Relaxed point defects in PbAsO2Cl (P212121)

Each is one defect in a periodic cell, named by the atoms that it adds and removes. Nearby atoms may have rearranged, and its site needn't be the most stable one. Unless it was free, the lattice is the bulk crystal's, which may come from another functional.

O in place of one As atom (As15Cl16O33Pb16, charge -1), loosely relaxed in r2SCAN:
80
Lattice="7.0074 9.985 0 7.0074 -9.985 0 7.0074 0 -11.4489" pbc="T T T"
Pb 13.493 -4.958 -11.401
Pb 13.454 5.009 -11.321
Cl 14.491 -2.318 -11.183
Cl 14.499 7.643 -11.158
As 13.446 -8.819 -11.091
As 13.419 1.217 -11.044
O 9.306 2.584 -10.638
O 16.348 2.562 -10.626
O 18.925 0.694 -10.405
O 11.882 0.781 -10.36
O 13.754 -7.589 -9.761
O 13.762 2.49 -9.762
O 15.017 -5.252 -9.586
O 15.123 4.756 -9.633
As 8.35 3.077 -9.145
As 15.396 3.092 -9.147
Pb 9.381 -3.322 -8.986
Cl 11.539 -5.218 -8.742
Pb 15.939 -3.241 -8.627
Cl 9.319 -0.133 -8.525
Cl 16.419 -0.145 -8.534
Cl 11.477 4.837 -8.538
Pb 11.657 -8.33 -8.223
Pb 11.57 1.744 -8.157
As 12.514 -1.843 -8.143
As 12.596 8.043 -8.017
O 14.09 -2.294 -7.565
O 5.871 -0.272 -7.55
O 7.236 -2.566 -7.454
O 12.66 -0.176 -7.517
O 9.095 -4.281 -6.843
O 11.517 -2.44 -6.66
O 11.708 7.527 -6.495
O 9.153 5.751 -6.44
As 7.565 -3.828 -6.153
Cl 6.589 2.676 -6.165
Cl 13.615 2.544 -6.124
Pb 14.483 -0.306 -6.015
Pb 7.536 0.04 -5.862
Pb 11.096 -4.932 -5.69
O 8.062 5.902 -5.556
Pb 11.21 4.924 -5.523
Cl 10.112 -7.627 -5.392
As 11.05 -1.208 -5.406
Cl 10.093 2.327 -5.374
As 11.089 8.8 -5.322
O 8.14 -2.565 -4.951
O 8.243 7.155 -4.81
O 12.619 -0.869 -4.717
O 5.594 -0.647 -4.656
O 10.72 -2.498 -4.116
O 9.395 -4.764 -3.975
O 10.855 7.557 -3.982
O 9.729 5.198 -3.597
As 9.11 -3.106 -3.486
Pb 8.164 3.47 -3.353
Pb 8.213 -6.701 -3.329
As 9.311 6.846 -3.272
Cl 6.063 -4.734 -2.99
Cl 5.883 5.213 -2.952
Cl 15.159 0.1 -2.864
Cl 8.096 0.285 -2.808
Pb 12.893 -1.671 -2.504
Pb 5.925 -1.584 -2.474
As 4.902 1.957 -2.289
As 11.888 1.95 -2.306
O 11.641 0.272 -1.876
O 4.648 0.289 -1.809
O 10.259 2.532 -1.675
O 3.265 2.551 -1.676
O 8.425 -5.697 -1.107
O 8.346 4.218 -1.084
O 5.85 -7.54 -0.828
O 5.831 2.482 -0.801
Cl 3.998 -2.614 -0.389
Cl 10.98 -2.616 -0.434
As 2.925 3.833 -0.38
As 9.896 3.811 -0.402
Pb 9.98 -0.037 -0.151
Pb 2.962 0.019 -0.12

O in place of one As atom (As15Cl16O33Pb16, charge -3), loosely relaxed in r2SCAN:
80
Lattice="7.0074 9.985 0 7.0074 -9.985 0 7.0074 0 -11.4489" pbc="T T T"
Pb 13.433 4.931 -11.321
As 13.38 -8.838 -11.075
As 13.566 1.183 -11.142
Pb 13.595 -5.416 -10.997
Cl 14.488 -2.223 -10.982
Cl 14.405 7.584 -11.043
O 16.473 2.594 -10.582
O 16.338 -4.865 -10.389
O 18.883 0.46 -10.435
O 12.096 0.633 -10.405
O 10.005 2.441 -10.441
O 13.431 -7.539 -9.903
O 13.819 2.572 -9.926
O 15.187 4.79 -9.672
O 15.234 -5.126 -9.407
As 15.411 3.123 -9.18
Pb 9.364 -3.274 -9.011
Pb 16.404 -3.132 -8.832
Cl 11.576 -5.129 -8.602
Cl 9.406 -0.162 -8.471
Cl 16.279 -0.035 -8.479
Pb 11.373 1.879 -8.545
Cl 11.887 4.98 -8.509
Pb 11.736 -8.266 -8.371
As 12.604 -1.859 -8.017
As 12.616 8.094 -7.998
O 12.804 -0.204 -7.561
O 5.87 -0.229 -7.52
O 7.233 -2.502 -7.363
O 14.216 -2.455 -7.281
O 9.051 -4.285 -6.806
O 9.13 5.843 -6.666
O 11.566 -2.406 -6.583
O 11.636 7.571 -6.536
As 7.522 -3.836 -6.114
As 14.554 -3.789 -6.055
Cl 6.492 2.636 -6.001
Cl 13.47 2.644 -6.015
Pb 14.419 0.119 -5.915
Pb 7.487 0.012 -5.786
Pb 10.985 -5.039 -5.607
Cl 10.017 -7.637 -5.48
Pb 11.065 4.968 -5.52
As 10.987 -1.181 -5.356
Cl 9.947 2.363 -5.404
As 11.069 8.777 -5.266
O 8.136 -2.629 -4.874
O 15.047 -2.597 -4.747
O 12.522 -0.718 -4.683
O 5.604 -0.824 -4.579
O 10.714 -2.481 -4.064
O 10.712 7.442 -4.047
O 9.42 -4.789 -3.815
O 9.353 5.197 -3.82
As 9.108 -3.125 -3.403
As 9.096 6.864 -3.347
Pb 8.083 3.28 -3.218
Pb 8.34 -6.855 -3.046
Cl 5.893 5.143 -2.958
Cl 5.944 -4.945 -2.942
Cl 8.127 0.103 -2.792
Cl 15.047 0.115 -2.788
Pb 12.816 -1.686 -2.532
As 4.953 1.738 -2.428
As 11.774 1.826 -2.399
Pb 5.895 -1.851 -2.301
O 11.465 0.157 -1.954
O 3.358 2.232 -1.904
O 4.781 0.088 -1.795
O 10.162 2.485 -1.726
O 8.388 4.226 -1.047
O 12.708 2.297 -0.939
O 5.921 2.357 -0.945
O 8.351 -6.36 -0.777
Cl 10.955 -2.663 -0.461
Cl 3.926 -2.723 -0.351
As 9.963 3.793 -0.441
Pb 3.003 0.326 -0.16
Pb 9.92 -0.106 -0.124
As 2.976 3.807 -0.073

O in place of one As atom (As15Cl16O33Pb16, charge -5), loosely relaxed in r2SCAN:
80
Lattice="7.0074 9.985 0 7.0074 -9.985 0 7.0074 0 -11.4489" pbc="T T T"
Cl 14.462 -2.301 -11.333
As 13.543 1.171 -11.142
As 9.976 4.024 -11.116
As 13.326 -8.953 -10.91
Pb 13.564 -5.376 -10.852
O 16.498 2.564 -10.657
O 18.784 0.344 -10.362
O 12.066 0.686 -10.37
O 9.926 2.497 -10.26
O 13.87 2.547 -9.943
O 13.328 -7.651 -9.753
O 16.308 -4.814 -9.837
O 15.238 4.784 -9.804
As 15.466 3.139 -9.252
O 15.042 -5.207 -9.2
Pb 9.315 -3.228 -9.045
As 13.135 8.565 -8.771
Cl 11.495 -5.129 -8.574
Cl 16.09 -0.002 -8.589
Cl 9.532 -0.159 -8.461
Cl 12.17 4.913 -8.497
Pb 10.448 7.139 -8.547
Pb 11.425 1.848 -8.411
Pb 11.607 -8.285 -8.254
As 12.671 -1.87 -8.023
O 7.381 -2.42 -7.596
O 12.808 -0.204 -7.553
O 5.607 -0.231 -7.477
O 14.247 -2.359 -7.228
O 8.993 -4.301 -6.883
O 9.302 5.966 -6.68
O 11.559 -2.429 -6.643
As 7.42 -3.738 -6.334
O 11.675 7.267 -6.3
As 14.673 -3.817 -6.199
Cl 13.524 2.615 -5.956
Cl 6.407 2.654 -6.025
Pb 14.451 0.039 -5.891
Pb 7.264 -0.075 -5.83
Pb 10.88 -5.004 -5.631
Pb 11.17 5.046 -5.466
As 10.968 -1.18 -5.439
Cl 9.948 2.266 -5.419
As 11.021 8.596 -5.375
Cl 9.96 -7.64 -5.347
O 8.033 -2.589 -5.007
O 14.986 -2.683 -4.754
O 12.491 -0.748 -4.718
O 5.455 -0.766 -4.591
O 10.62 -2.484 -4.164
O 9.362 5.15 -3.857
O 10.591 7.507 -3.858
O 9.308 -4.74 -3.848
As 8.981 -3.059 -3.519
Pb 8.129 3.207 -3.372
As 9.007 6.796 -3.329
Cl 5.843 5.08 -3.032
Cl 5.906 -4.952 -2.889
Pb 8.408 -6.772 -2.834
Cl 8.07 0.109 -2.847
Cl 14.954 0.133 -2.75
Pb 12.806 -1.753 -2.583
As 4.923 1.745 -2.394
Pb 5.753 -1.881 -2.3
As 11.865 1.755 -2.348
O 11.48 0.087 -1.935
O 3.365 2.305 -1.829
O 10.22 2.437 -1.789
O 4.756 0.129 -1.714
O 8.399 4.129 -1.16
O 5.918 2.373 -0.916
O 12.722 2.197 -0.846
O 8.45 -6.084 -0.583
Cl 10.939 -2.727 -0.48
As 9.98 3.754 -0.531
Cl 3.906 -2.639 -0.317
Pb 9.861 -0.17 -0.175
Pb 2.967 0.441 -0.073
Pb 6.456 4.848 -0.017
Cl 7.504 7.446 -0.003

O in place of one As atom (As15Cl16O33Pb16, charge +2, atomic moments summing to 0.9 μB), loosely relaxed in r2SCAN:
80
Lattice="7.0074 9.985 0 7.0074 -9.985 0 7.0074 0 -11.4489" pbc="T T T"
Pb 13.395 -5.079 -11.431
Cl 14.544 7.652 -11.431
As 13.469 -8.832 -11.028
As 13.401 1.242 -11.048
Cl 14.782 -2.505 -10.872
O 16.317 2.535 -10.626
O 9.263 2.666 -10.572
O 18.934 0.701 -10.375
O 11.867 0.796 -10.353
O 13.726 2.514 -9.765
O 13.726 -7.567 -9.701
O 15.098 4.764 -9.669
O 14.845 -5.224 -9.486
As 15.364 3.107 -9.161
As 8.311 3.096 -9.072
Pb 9.349 -3.344 -9.012
Cl 11.487 -5.232 -8.761
Cl 10.942 5.3 -8.724
Pb 15.634 -3.335 -8.558
Cl 16.675 -0.805 -8.506
Cl 9.328 -0.082 -8.521
Pb 11.509 1.746 -8.202
Pb 11.689 -8.337 -8.147
As 12.401 -1.79 -8.113
As 12.636 8.063 -7.991
O 14.023 -2.23 -7.547
O 5.907 -0.254 -7.499
O 12.585 -0.139 -7.472
O 7.293 -2.54 -7.445
O 9.108 -4.293 -6.868
O 11.501 -2.421 -6.619
O 8.997 5.834 -6.486
O 11.809 7.514 -6.443
As 7.594 -3.806 -6.157
Cl 6.578 2.695 -6.226
Cl 13.545 2.655 -6.104
Pb 14.448 -0.162 -5.972
Pb 7.58 0.036 -5.843
Pb 11.069 -4.973 -5.716
O 7.988 6.106 -5.599
Pb 11.358 4.894 -5.455
Cl 10.099 -7.647 -5.413
As 4.145 -1.194 -5.309
As 11.023 -1.212 -5.349
Cl 10.127 2.362 -5.306
O 8.186 -2.563 -4.948
O 8.304 7.28 -4.845
O 12.607 -0.856 -4.654
O 5.646 -0.645 -4.608
O 10.726 -2.472 -4.061
O 9.412 -4.768 -3.959
O 10.909 7.554 -3.954
O 9.733 5.192 -3.73
As 9.105 -3.115 -3.459
Pb 8.205 3.4 -3.372
Pb 8.229 -6.694 -3.329
As 9.38 6.826 -3.275
Cl 5.993 -4.809 -3.06
Cl 6.115 5.416 -3.017
Cl 15.109 -0.013 -2.858
Cl 8.143 0.318 -2.765
Pb 12.872 -1.674 -2.505
Pb 5.969 -1.529 -2.479
As 11.95 1.934 -2.283
As 4.861 1.983 -2.28
O 11.715 0.247 -1.833
O 4.656 0.303 -1.829
O 3.215 2.517 -1.62
O 10.311 2.46 -1.637
O 8.377 -5.688 -1.096
O 8.413 4.196 -1.133
O 5.897 -7.55 -0.793
O 5.818 2.503 -0.808
Cl 11.05 -2.618 -0.667
As 9.891 -6.13 -0.372
As 9.928 3.765 -0.391
Cl 4.109 -2.596 -0.335
Pb 10.025 0.004 -0.151
Pb 2.982 -0.006 -0.12
Pb 6.503 5.012 -0.012

O in place of one As atom (As15Cl16O33Pb16, charge -2, atomic moments summing to 0.8 μB), loosely relaxed in r2SCAN:
80
Lattice="7.0074 9.985 0 7.0074 -9.985 0 7.0074 0 -11.4489" pbc="T T T"
Pb 13.464 -4.98 -11.39
Pb 13.477 5.007 -11.358
As 13.47 -8.824 -11.094
Cl 14.565 -2.37 -11.14
Cl 14.537 7.644 -11.113
As 13.445 1.229 -11.044
O 16.357 2.59 -10.672
O 9.312 2.59 -10.641
O 18.942 0.68 -10.424
O 11.931 0.774 -10.327
O 13.766 -7.595 -9.753
O 13.801 2.488 -9.753
O 15.142 4.771 -9.659
O 15.015 -5.261 -9.592
As 15.447 3.109 -9.183
As 8.361 3.069 -9.144
Pb 9.392 -3.311 -8.994
Cl 11.523 -5.219 -8.747
Pb 15.953 -3.289 -8.656
Cl 16.407 -0.176 -8.599
Cl 11.516 4.855 -8.583
Cl 9.346 -0.138 -8.536
Pb 11.606 -8.374 -8.263
As 12.588 -1.845 -8.106
Pb 11.694 1.746 -8.091
As 12.537 8.009 -8.013
O 5.813 -0.304 -7.567
O 14.14 -2.354 -7.478
O 12.726 -0.196 -7.474
O 7.173 -2.557 -7.399
O 9.073 -4.255 -6.825
O 11.532 -2.433 -6.66
O 9.025 5.349 -6.574
O 11.585 7.536 -6.507
Cl 6.486 2.519 -6.171
As 7.544 -3.828 -6.12
Cl 13.611 2.679 -6.101
O 7.887 5.046 -5.952
Pb 14.623 -0.521 -5.876
Pb 7.55 -0.019 -5.903
Pb 11.085 -4.898 -5.68
Pb 11.193 4.967 -5.468
As 11.069 -1.192 -5.414
Cl 10.108 -7.595 -5.337
As 4.081 -1.132 -5.307
Cl 10.113 2.355 -5.347
O 8.112 -2.556 -4.919
O 12.629 -0.853 -4.709
O 5.639 -0.662 -4.686
O 8.085 7.604 -4.341
O 10.721 -2.498 -4.158
O 9.387 -4.735 -3.963
O 10.849 7.679 -3.953
O 9.63 5.355 -3.747
Pb 8.093 3.66 -3.632
As 9.129 -3.076 -3.474
Pb 8.172 -6.681 -3.344
As 9.248 7.018 -3.204
Cl 5.762 5.206 -2.965
Cl 5.994 -4.704 -2.944
Cl 8.089 0.279 -2.86
Cl 15.105 0.34 -2.666
Pb 13.112 -1.709 -2.612
Pb 5.917 -1.555 -2.489
As 11.919 1.946 -2.307
As 4.914 1.997 -2.273
O 11.699 0.268 -1.9
O 4.654 0.322 -1.81
O 10.28 2.49 -1.685
O 3.276 2.599 -1.688
O 8.322 4.209 -1.171
O 8.406 -5.69 -1.105
O 5.869 -7.534 -0.81
O 5.809 2.505 -0.761
As 9.873 3.82 -0.497
As 9.92 -6.126 -0.383
Cl 11.047 -2.62 -0.42
Cl 4.103 -2.559 -0.198
Pb 10.046 -0.068 -0.245
Pb 2.998 0.031 -0.066

O in place of one As atom (As15Cl16O33Pb16, charge -4, atomic moments summing to 0.6 μB), loosely relaxed in r2SCAN:
80
Lattice="7.0074 9.985 0 7.0074 -9.985 0 7.0074 0 -11.4489" pbc="T T T"
Pb 13.473 4.865 -11.432
Cl 14.552 7.48 -11.385
Cl 14.522 -2.278 -11.302
As 13.546 1.183 -11.137
As 9.913 3.973 -11.068
As 13.355 -8.827 -11.015
Pb 13.502 -5.255 -10.926
O 16.523 2.56 -10.631
O 18.87 0.386 -10.428
O 12.048 0.724 -10.386
O 9.834 2.44 -10.234
O 13.288 -7.505 -9.88
O 13.869 2.575 -9.95
O 16.24 -4.881 -9.753
O 15.26 4.784 -9.776
O 14.89 -5.075 -9.205
As 15.466 3.129 -9.238
Pb 9.409 -3.29 -9.047
Cl 11.533 -5.151 -8.555
Cl 16.157 0 -8.571
As 13.11 8.415 -8.633
Pb 17.111 -2.993 -8.511
Cl 9.464 -0.193 -8.482
Cl 12.131 4.988 -8.513
Pb 11.651 -8.257 -8.355
Pb 11.378 1.844 -8.421
As 12.672 -1.861 -8.026
O 5.834 -0.177 -7.597
O 12.803 -0.192 -7.567
O 7.363 -2.423 -7.54
O 14.256 -2.364 -7.224
O 9.003 -4.328 -6.854
O 9.203 5.859 -6.704
O 11.562 -2.417 -6.647
O 11.521 7.327 -6.414
As 7.463 -3.761 -6.268
As 14.592 -3.816 -6.165
Cl 6.376 2.616 -6.001
Cl 13.485 2.661 -6
Pb 14.45 0.086 -5.907
Pb 7.353 -0.038 -5.768
Pb 10.921 -5.05 -5.586
Pb 11.155 5.052 -5.453
As 10.988 -1.188 -5.417
Cl 9.924 2.298 -5.437
As 10.992 8.613 -5.362
Cl 9.933 -7.637 -5.337
O 8.091 -2.611 -4.971
O 15.009 -2.701 -4.748
O 12.522 -0.751 -4.72
O 5.506 -0.862 -4.648
O 10.673 -2.499 -4.143
O 10.626 7.457 -3.903
O 9.353 -4.76 -3.812
O 9.38 5.13 -3.835
As 9.042 -3.077 -3.476
Pb 8.112 3.205 -3.328
As 9.036 6.781 -3.328
Cl 5.91 -4.922 -2.969
Cl 5.865 5.086 -3.011
Pb 8.395 -6.764 -2.801
Cl 8.076 0.101 -2.82
Cl 14.998 0.13 -2.77
Pb 12.833 -1.753 -2.585
As 11.819 1.743 -2.425
As 4.906 1.765 -2.393
Pb 5.781 -1.854 -2.313
O 11.477 0.081 -1.978
O 4.743 0.125 -1.756
O 3.357 2.306 -1.771
O 10.206 2.418 -1.776
O 8.407 4.133 -1.129
O 12.759 2.225 -0.974
O 5.943 2.369 -0.942
O 8.402 -6.056 -0.557
As 9.99 3.743 -0.519
Cl 10.999 -2.733 -0.428
Cl 3.951 -2.686 -0.279
Pb 9.9 -0.184 -0.174
Pb 2.966 0.402 -0.111

Cl in place of one O atom (As16Cl17O31Pb16, charge +1), loosely relaxed in r2SCAN:
80
Lattice="7.0074 9.985 0 7.0074 -9.985 0 7.0074 0 -11.4489" pbc="T T T"
Pb 13.475 5.028 -11.373
As 13.301 -9.008 -11.129
Cl 14.534 -2.405 -11.118
As 13.423 1.176 -11.067
Cl 14.508 7.613 -11.138
O 16.285 2.523 -10.696
O 9.255 2.391 -10.61
O 18.786 0.623 -10.383
O 11.893 0.73 -10.38
O 13.782 -7.957 -9.657
O 13.758 2.41 -9.731
O 15.12 4.72 -9.654
As 15.401 3.053 -9.177
Cl 14.818 -5.202 -9.146
Pb 9.383 -3.403 -8.991
As 8.39 2.425 -9.049
Pb 16.622 -3.06 -8.919
Cl 11.453 -5.342 -8.766
Cl 11.624 4.838 -8.669
Cl 9.272 -0.116 -8.612
Cl 16.313 -0.165 -8.517
Pb 11.613 -8.392 -8.194
Pb 11.75 1.718 -8.174
As 12.674 -1.902 -7.999
As 12.705 8.044 -8.024
O 5.921 -0.272 -7.564
O 12.864 -0.224 -7.535
O 7.313 -2.551 -7.42
O 14.298 -2.396 -7.293
O 9.122 -4.297 -6.799
O 9.29 6.052 -6.723
O 11.666 -2.433 -6.568
O 11.779 7.532 -6.526
Cl 6.577 2.651 -6.222
As 7.602 -3.818 -6.105
As 14.699 -3.714 -6.076
Cl 13.61 2.689 -6.124
Pb 7.564 0.032 -5.828
Pb 14.547 0.013 -5.811
Pb 11.075 -5.013 -5.633
Pb 11.114 5.033 -5.618
Cl 10.053 2.402 -5.463
As 11.071 -1.171 -5.362
As 11.11 8.809 -5.376
Cl 10.099 -7.659 -5.286
O 8.184 -2.555 -4.906
O 15.131 -2.49 -4.772
O 5.606 -0.661 -4.66
O 12.59 -0.695 -4.662
O 10.767 -2.434 -4.059
O 10.784 7.576 -4.058
O 9.439 -4.732 -3.898
O 9.425 5.298 -3.912
As 9.156 -3.065 -3.434
As 9.182 6.953 -3.379
Pb 8.216 -6.659 -3.26
Pb 8.148 3.415 -3.324
Cl 5.968 -4.752 -2.974
Cl 5.917 5.215 -2.985
Cl 8.121 0.244 -2.832
Cl 15.111 0.238 -2.766
Pb 5.926 -1.566 -2.51
Pb 12.895 -1.647 -2.513
As 11.898 1.938 -2.274
As 4.89 1.993 -2.271
O 4.656 0.307 -1.842
O 11.632 0.265 -1.821
O 10.253 2.544 -1.72
O 3.247 2.571 -1.628
O 8.397 4.279 -1.131
O 8.349 -5.758 -0.998
O 5.843 2.477 -0.792
O 5.781 -7.57 -0.729
Cl 4.033 -2.692 -0.396
Cl 10.993 -2.657 -0.378
As 9.903 3.795 -0.412
As 2.846 3.765 -0.285
Pb 3.004 -0.08 -0.18
Pb 9.885 -0.039 -0.199
Pb 6.266 -4.903 -0.128

Cl in place of one Pb atom (As16Cl17O32Pb15, charge +1), loosely relaxed in r2SCAN:
80
Lattice="7.0074 9.985 0 7.0074 -9.985 0 7.0074 0 -11.4489" pbc="T T T"
Pb 13.505 -4.966 -11.414
Cl 14.542 -2.354 -11.155
As 13.388 -8.759 -11.087
As 13.411 1.132 -10.996
Cl 14.725 7.438 -10.835
O 9.286 2.533 -10.65
O 16.237 2.519 -10.689
O 18.823 0.876 -10.438
O 11.869 0.728 -10.315
O 13.72 -7.481 -9.801
O 13.762 2.377 -9.66
O 15.102 -5.25 -9.597
O 15.037 4.67 -9.6
As 8.35 3.056 -9.165
As 15.413 2.972 -9.138
Pb 16.408 -3.393 -8.981
Cl 11.25 -4.799 -8.924
Pb 9.009 -3.52 -8.83
Cl 11.516 4.595 -8.702
Cl 9.753 -1.091 -8.581
Cl 16.418 -0.184 -8.488
Pb 11.706 -8.545 -8.177
As 12.546 7.905 -8.152
Pb 11.683 1.649 -8.084
As 12.728 -1.929 -8.016
O 5.911 -0.439 -7.953
O 7.187 -2.83 -7.53
O 12.971 -0.256 -7.528
O 14.374 -2.513 -7.396
O 9.053 -4.323 -6.813
O 9.172 5.736 -6.776
O 11.834 -2.466 -6.501
O 11.734 7.518 -6.536
Cl 13.602 2.681 -6.249
Cl 6.664 3.081 -6.193
As 14.653 -3.767 -6.086
As 7.551 -3.792 -6.005
Pb 14.604 0.02 -5.822
Pb 11.077 4.954 -5.595
Pb 11.142 -4.986 -5.514
As 11.14 -1.164 -5.403
As 11.067 8.748 -5.388
Cl 10.073 -7.557 -5.305
Cl 6.135 0.942 -5.317
Cl 10.122 2.346 -5.325
O 8.24 -2.497 -4.978
O 8.234 7.479 -4.878
O 5.609 -0.735 -4.635
O 12.64 -0.663 -4.644
O 10.794 -2.403 -4.073
O 10.818 7.53 -4.076
O 9.421 -4.683 -3.92
O 9.423 5.254 -3.907
As 9.156 -2.998 -3.48
Pb 8.189 3.244 -3.353
As 9.195 6.915 -3.416
Pb 8.17 -6.604 -3.249
Cl 5.979 -4.735 -2.952
Cl 5.855 5.143 -2.974
Cl 15.152 0.215 -2.743
Pb 12.9 -1.588 -2.527
Cl 8.129 0.258 -2.542
Pb 6.02 -1.613 -2.391
As 11.898 1.943 -2.336
As 4.921 1.958 -2.244
O 4.686 0.281 -1.786
O 11.648 0.277 -1.844
O 3.275 2.535 -1.651
O 10.27 2.553 -1.715
O 8.453 -5.678 -1.089
O 8.363 4.242 -1.139
O 5.885 -7.508 -0.887
O 5.836 2.456 -0.715
Cl 4.036 -2.633 -0.483
As 2.937 3.793 -0.353
As 9.878 3.794 -0.418
Cl 11.133 -2.628 -0.298
Pb 3.008 -0.06 -0.157
Pb 9.939 -0.042 -0.167
Pb 6.373 4.853 -0.023

Cl in place of one Pb atom (As16Cl17O32Pb15, charge +3), loosely relaxed in r2SCAN:
80
Lattice="7.0074 9.985 0 7.0074 -9.985 0 7.0074 0 -11.4489" pbc="T T T"
Pb 13.498 -5.197 -11.361
Pb 9.945 0.046 -11.383
Pb 13.481 5.01 -11.393
Cl 14.542 7.628 -11.162
As 13.433 -8.805 -11.104
As 13.471 1.181 -10.956
O 9.49 2.502 -10.57
O 16.351 2.513 -10.587
O 18.903 0.813 -10.365
O 11.94 0.747 -10.258
O 13.822 -7.438 -9.926
O 15.25 -5.258 -9.687
O 13.777 2.456 -9.663
O 15.127 4.731 -9.672
Pb 16.57 -3.36 -9.304
As 8.428 3.048 -9.187
As 15.394 3.101 -9.118
Pb 9.317 -3.383 -8.975
Cl 11.562 -5.238 -8.837
Cl 11.696 5.014 -8.649
Cl 9.606 -0.278 -8.537
Cl 16.534 -0.253 -8.428
Pb 11.462 -8.242 -8.294
Pb 11.618 1.693 -8.156
As 12.385 -1.83 -8.034
As 12.715 8.084 -7.85
O 14.101 -2.721 -7.591
O 6.041 -0.079 -7.565
O 7.288 -2.582 -7.465
O 12.863 -0.244 -7.525
O 9.027 -4.374 -6.854
O 9.399 6.042 -6.886
O 11.549 -2.37 -6.548
As 14.822 -3.691 -6.402
Cl 7.102 0.56 -6.387
Cl 6.998 4.323 -6.319
O 11.987 7.642 -6.275
As 7.566 -3.808 -6.075
Cl 13.558 2.665 -5.931
Pb 14.417 0.067 -5.744
Pb 10.938 -4.918 -5.618
Cl 9.922 2.393 -5.468
Pb 11.128 4.896 -5.5
Cl 10.259 -7.691 -5.271
As 10.944 -1.143 -5.266
As 10.968 8.683 -5.161
O 14.694 -2.915 -4.882
O 8.27 -2.605 -4.944
O 12.503 -0.669 -4.618
O 10.399 7.193 -4.303
O 10.752 -2.482 -4.017
O 5.183 -0.849 -4.038
O 9.41 -4.801 -3.874
O 9.28 5.008 -3.905
As 9.102 -3.121 -3.42
As 8.923 6.635 -3.441
Pb 8.33 -6.797 -3.303
Pb 8.063 3.153 -3.201
Cl 6.126 -4.204 -2.94
Cl 5.868 5.002 -2.939
Cl 15.14 0.073 -2.81
Cl 7.945 -0.165 -2.656
Pb 12.834 -1.731 -2.513
As 11.842 1.834 -2.33
Pb 5.856 -1.632 -2.187
As 5.009 1.818 -2.188
O 11.634 0.183 -1.802
O 3.344 2.397 -1.649
O 10.214 2.38 -1.639
O 4.833 0.192 -1.479
O 8.445 -5.905 -1.081
O 8.409 4.185 -1.11
Cl 3.888 -2.665 -0.85
O 12.853 2.407 -0.905
O 5.905 2.454 -0.736
Cl 10.946 -2.699 -0.364
As 2.999 3.731 -0.41
As 9.924 3.728 -0.395
Pb 9.955 0.007 -0.105
Cl 7.237 -2.266 -0.012

Cl in place of one Pb atom (As16Cl17O32Pb15, charge -1), relaxed in r2SCAN:
80
Lattice="7.0074 9.985 0 7.0074 -9.985 0 7.0074 0 -11.4489" pbc="T T T"
Pb 13.507 -4.943 -11.371
Pb 13.16 5.091 -11.334
Cl 14.463 7.632 -11.178
Cl 14.474 -2.35 -11.055
As 13.4 1.246 -11.077
As 13.51 -8.847 -11.003
O 16.29 2.532 -10.664
O 9.318 2.572 -10.678
O 18.935 0.781 -10.375
O 11.935 0.686 -10.333
O 15.102 4.758 -9.825
O 13.797 -7.538 -9.74
O 13.761 2.439 -9.72
O 15.126 -5.238 -9.635
As 8.416 3.083 -9.162
As 15.359 3.146 -9.193
Pb 9.326 -3.343 -9.064
Pb 16.344 -3.327 -8.924
Cl 11.53 -5.228 -8.801
Cl 11.603 4.796 -8.76
Cl 9.408 -0.191 -8.545
Cl 16.388 -0.177 -8.489
Pb 11.659 -8.329 -8.162
Pb 11.646 1.636 -8.123
As 12.634 -1.953 -8.015
As 12.603 8.067 -7.988
O 5.922 -0.25 -7.554
O 7.23 -2.591 -7.491
O 12.881 -0.291 -7.517
O 14.239 -2.587 -7.367
O 9.091 -4.292 -6.892
O 9.091 5.686 -6.761
O 11.636 -2.475 -6.574
O 11.739 7.584 -6.449
As 7.573 -3.832 -6.169
Cl 6.546 2.675 -6.202
Cl 13.584 2.64 -6.093
As 14.614 -3.802 -6.006
Pb 14.567 -0.03 -5.822
Pb 7.621 0.131 -5.831
Pb 11.027 -5.018 -5.636
Cl 10.055 2.276 -5.554
Pb 10.985 4.882 -5.53
As 11.062 -1.205 -5.366
Cl 10.055 -7.655 -5.34
As 4.153 -1.047 -5.337
O 8.153 -2.54 -4.994
O 15.244 -2.479 -4.906
O 12.597 -0.787 -4.657
O 5.678 -0.562 -4.639
O 9.284 -4.75 -4.058
O 10.708 -2.485 -4.1
O 10.806 7.832 -3.938
O 9.592 5.422 -3.844
As 9.071 -3.087 -3.507
As 9.229 7.02 -3.391
Pb 8.119 -6.636 -3.279
Cl 5.928 -4.775 -2.96
Cl 8.371 -0.1 -2.855
Cl 15.07 0.202 -2.788
Cl 7.988 3.154 -2.699
Cl 5.387 5.201 -2.732
Pb 12.907 -1.758 -2.504
Pb 5.923 -1.549 -2.499
As 4.916 2.059 -2.27
As 12.003 1.82 -2.245
O 11.762 0.158 -1.771
O 4.735 0.367 -1.787
O 3.221 2.566 -1.709
O 10.418 2.315 -1.443
O 8.329 4.055 -1.314
O 8.427 -5.636 -1.122
O 6.041 -7.619 -0.856
O 5.672 2.575 -0.67
As 9.932 -6.149 -0.418
As 9.934 3.685 -0.439
Cl 3.989 -2.63 -0.339
Cl 10.99 -2.66 -0.237
Pb 3.026 0.019 -0.12
Pb 10 -0.019 -0.128
